Relaxed structures: R-3m KLaO2(10-14) on Pm-3m SrTiO3(110)

3 cells of KLaO2(10-14) on 4 of SrTiO3(110), with [20-2-1] along [001]; the film is strained by +4.0% and −0.7% in the plane and −1.1% along its normal. The learned potential PET-MAD placed the film on the substrate, for up to three pairs of terminations. DFT then relaxed up to 6 Å on each side of the interface, with the rest of the substrate held and the rest of the film rigid, and the same atoms of each slab alone.

The interface (21 K, 21 La, 126 O, 28 Sr and 28 Ti atoms), relaxed in r2SCAN+rVV10:
224
Lattice="7.804 0 0 0 11.0365 0 0 0 50.4" pbc="T T F"
O 1.954 4.438 6.766
O 5.856 4.438 6.766
O 1.954 9.956 6.766
O 5.856 9.956 6.766
O 0.002 2.602 7.672
O 3.904 2.602 7.672
O 0.002 8.12 7.672
O 3.904 8.12 7.672
Sr 0.002 0.075 7.849
Sr 3.904 0.075 7.849
Ti 1.952 3.034 7.795
Ti 5.854 3.034 7.795
Sr 0.002 5.593 7.849
Sr 3.904 5.593 7.849
Ti 1.952 8.552 7.795
Ti 5.854 8.552 7.795
O 1.952 1.203 9.085
O 5.854 1.203 9.085
O 1.952 6.721 9.085
O 5.854 6.721 9.085
O 1.951 3.964 9.345
O 5.853 3.964 9.345
O 1.951 9.482 9.345
O 5.853 9.482 9.345
Ti 1.953 0.065 10.572
Ti 5.855 0.065 10.572
Sr 0.001 2.793 10.619
Sr 3.903 2.793 10.619
O 0 5.502 10.58
O 3.902 5.502 10.58
Ti 1.953 5.583 10.572
Ti 5.855 5.583 10.572
Sr 0.001 8.312 10.619
Sr 3.903 8.312 10.619
O 0 11.02 10.58
O 3.902 11.02 10.58
O 1.951 1.38 11.965
O 5.853 1.38 11.965
O 1.951 4.139 11.965
O 5.853 4.139 11.965
O 1.951 6.898 11.965
O 5.853 6.898 11.965
O 1.951 9.657 11.965
O 5.853 9.657 11.965
Sr 0 0 13.345
Sr 3.902 0 13.345
O 0 2.759 13.345
Ti 1.951 2.759 13.345
O 3.902 2.759 13.345
Ti 5.853 2.759 13.345
Sr 0 5.518 13.345
Sr 3.902 5.518 13.345
O 0 8.277 13.345
Ti 1.951 8.277 13.345
O 3.902 8.277 13.345
Ti 5.853 8.277 13.345
O 1.951 1.38 14.724
O 5.853 1.38 14.724
O 1.951 4.139 14.724
O 5.853 4.139 14.724
O 1.951 6.898 14.724
O 5.853 6.898 14.724
O 1.951 9.657 14.724
O 5.853 9.657 14.724
O 0 0 16.104
Ti 1.951 0 16.104
O 3.902 0 16.104
Ti 5.853 0 16.104
Sr 0 2.759 16.104
Sr 3.902 2.759 16.104
O 0 5.518 16.104
Ti 1.951 5.518 16.104
O 3.902 5.518 16.104
Ti 5.853 5.518 16.104
Sr 0 8.277 16.104
Sr 3.902 8.277 16.104
O 1.951 1.38 17.483
O 5.853 1.38 17.483
O 1.951 4.139 17.483
O 5.853 4.139 17.483
O 1.951 6.898 17.483
O 5.853 6.898 17.483
O 1.951 9.657 17.483
O 5.853 9.657 17.483
Sr 0 0 18.863
Sr 3.902 0 18.863
O 0 2.759 18.863
Ti 1.951 2.759 18.863
O 3.902 2.759 18.863
Ti 5.853 2.759 18.863
Sr 0 5.518 18.863
Sr 3.902 5.518 18.863
O 0 8.277 18.863
Ti 1.951 8.277 18.863
O 3.902 8.277 18.863
Ti 5.853 8.277 18.863
O 1.934 4.168 20.177
O 5.871 4.163 20.178
O 1.926 9.68 20.166
O 5.881 9.678 20.161
O 1.951 1.425 20.334
O 5.856 1.421 20.33
O 1.971 6.92 20.322
O 5.834 6.917 20.316
Sr 7.8 2.735 21.533
Sr 3.908 8.307 21.549
Sr 7.8 8.297 21.513
O 3.904 10.974 21.536
Sr 3.905 2.717 21.599
O 3.901 5.406 21.616
O 0.003 5.499 21.628
Ti 1.958 5.533 21.616
Ti 5.839 5.538 21.623
O 0.005 0.009 21.661
Ti 1.971 0.038 21.679
Ti 5.83 0.037 21.684
O 5.892 9.387 22.742
O 1.905 3.869 22.807
O 5.9 3.874 22.816
O 1.915 9.383 22.757
O 2.024 1.082 23.232
O 5.793 1.086 23.226
O 1.998 6.575 23.196
O 5.805 6.584 23.179
Ti 1.953 8.369 24.23
Ti 1.948 2.924 24.327
Ti 5.859 2.917 24.335
Sr 7.797 5.483 24.312
O 7.795 7.994 24.305
O 3.906 8.108 24.337
Ti 5.856 8.417 24.251
Sr 0.015 11 24.425
O 0.01 2.486 24.484
O 3.9 2.626 24.468
Sr 3.917 5.497 24.463
Sr 3.885 0.003 24.996
O 1.855 9.677 25.428
O 5.934 9.75 25.399
O 1.917 4.31 25.452
O 5.901 4.284 25.457
O 3.58 0.282 27.375
O 3.556 7.473 27.773
K 5.917 2.218 27.88
K 5.887 5.588 27.942
K 5.962 9.304 27.916
La 2.061 9.353 27.905
La 2.063 2.102 27.983
La 2.076 5.645 27.99
O 0.443 0.218 28.096
O 3.59 3.861 28.131
O 0.45 7.524 28.126
O 0.4 3.847 28.242
O 1.829 1.98 30.307
O 1.81 9.401 30.302
O 1.787 5.719 30.364
La 0.14 0.18 30.486
K 4.08 0.201 30.51
La 0.159 7.542 30.517
K 4.061 7.518 30.523
La 0.152 3.865 30.559
K 4.042 3.867 30.643
O 6.328 2.013 30.705
O 6.348 5.708 30.718
O 6.326 9.385 30.696
O 7.699 0.181 32.972
O 7.699 3.859 32.972
O 7.699 7.538 32.972
K 2.171 2.027 33.149
La 6.076 2.023 33.147
K 2.171 5.706 33.149
La 6.076 5.702 33.147
K 2.171 9.385 33.149
La 6.076 9.381 33.147
O 4.447 0.187 33.32
O 4.447 3.866 33.32
O 4.447 7.545 33.32
O 5.798 2.02 35.578
O 5.798 5.699 35.578
O 5.798 9.378 35.578
K 0.27 0.187 35.755
La 4.175 0.184 35.753
K 0.27 3.866 35.755
La 4.175 3.863 35.753
K 0.27 7.545 35.755
La 4.175 7.541 35.753
O 2.546 2.027 35.926
O 2.546 5.706 35.926
O 2.546 9.385 35.926
O 3.897 0.181 38.184
O 3.897 3.859 38.184
O 3.897 7.538 38.184
La 2.274 2.023 38.358
K 6.173 2.027 38.36
La 2.274 5.702 38.358
K 6.173 5.706 38.36
La 2.274 9.381 38.358
K 6.173 9.385 38.36
O 0.645 0.187 38.532
O 0.645 3.866 38.532
O 0.645 7.545 38.532
O 2.027 2.025 40.786
O 2.027 5.703 40.786
O 2.027 9.382 40.786
K 4.279 0.186 40.93
K 4.279 3.865 40.93
K 4.279 7.544 40.93
La 0.413 0.187 40.99
La 0.413 3.865 40.99
La 0.413 7.544 40.99
O 6.566 2.026 41.16
O 6.566 5.705 41.16
O 6.566 9.384 41.16
O 0.125 0.181 43.333
O 0.125 3.86 43.333
O 0.125 7.539 43.333
O 4.766 0.178 43.55
La 6.242 2.028 43.494
O 4.766 3.857 43.55
La 6.242 5.707 43.494
O 4.766 7.536 43.55
La 6.242 9.386 43.494
K 2.458 2.024 43.633
K 2.458 5.703 43.633
K 2.458 9.382 43.633

The strained slab of R-3m KLaO2(10-14) alone (21 K, 21 La and 42 O atoms), relaxed in r2SCAN+rVV10:
84
Lattice="7.804 0 0 0 11.0365 0 0 0 28.8" pbc="T T F"
K 5.948 2.019 6.544
K 5.947 5.7 6.543
K 5.946 9.376 6.541
O 3.642 0.178 6.605
O 3.641 3.858 6.604
O 3.642 7.536 6.604
La 2.156 2.019 6.667
La 2.154 5.697 6.666
La 2.155 9.376 6.667
O 0.487 0.178 6.801
O 0.488 3.856 6.801
O 0.486 7.535 6.801
O 1.845 2.017 8.985
O 1.845 5.697 8.985
O 1.844 9.375 8.984
La 0.18 0.178 9.165
K 4.11 0.177 9.234
La 0.182 3.857 9.165
K 4.116 3.861 9.231
La 0.18 7.536 9.165
K 4.111 7.535 9.233
O 6.381 2.018 9.35
O 6.381 5.696 9.35
O 6.38 9.375 9.35
O 7.75 0.174 11.623
O 7.75 3.853 11.623
O 7.75 7.532 11.623
K 2.221 2.02 11.8
La 6.126 2.017 11.798
K 2.221 5.699 11.8
La 6.126 5.695 11.798
K 2.221 9.378 11.8
La 6.126 9.374 11.798
O 4.497 0.181 11.972
O 4.497 3.86 11.972
O 4.497 7.539 11.972
O 5.848 2.014 14.229
O 5.848 5.692 14.229
O 5.848 9.371 14.229
K 0.32 0.181 14.406
La 4.225 0.177 14.404
K 0.32 3.86 14.406
La 4.225 3.856 14.404
K 0.32 7.539 14.406
La 4.225 7.535 14.404
O 2.596 2.02 14.578
O 2.596 5.699 14.578
O 2.596 9.378 14.578
O 3.948 0.174 16.835
O 3.948 3.853 16.835
O 3.948 7.532 16.835
La 2.325 2.017 17.01
K 6.223 2.02 17.012
La 2.325 5.695 17.01
K 6.223 5.699 17.012
La 2.325 9.374 17.01
K 6.223 9.378 17.012
O 0.695 0.181 17.183
O 0.695 3.86 17.183
O 0.695 7.539 17.183
O 2.078 2.018 19.437
O 2.078 5.697 19.437
O 2.078 9.376 19.437
La 0.463 0.18 19.641
K 4.329 0.18 19.581
La 0.463 3.859 19.641
K 4.329 3.858 19.581
La 0.463 7.538 19.641
K 4.329 7.537 19.581
O 6.617 2.02 19.812
O 6.617 5.699 19.812
O 6.617 9.377 19.812
O 0.175 0.174 21.985
O 0.175 3.853 21.985
O 0.175 7.532 21.985
La 6.292 2.022 22.145
La 6.292 5.701 22.145
La 6.292 9.379 22.145
O 4.816 0.172 22.201
O 4.816 3.851 22.201
O 4.816 7.529 22.201
K 2.508 2.018 22.284
K 2.508 5.697 22.284
K 2.508 9.375 22.284
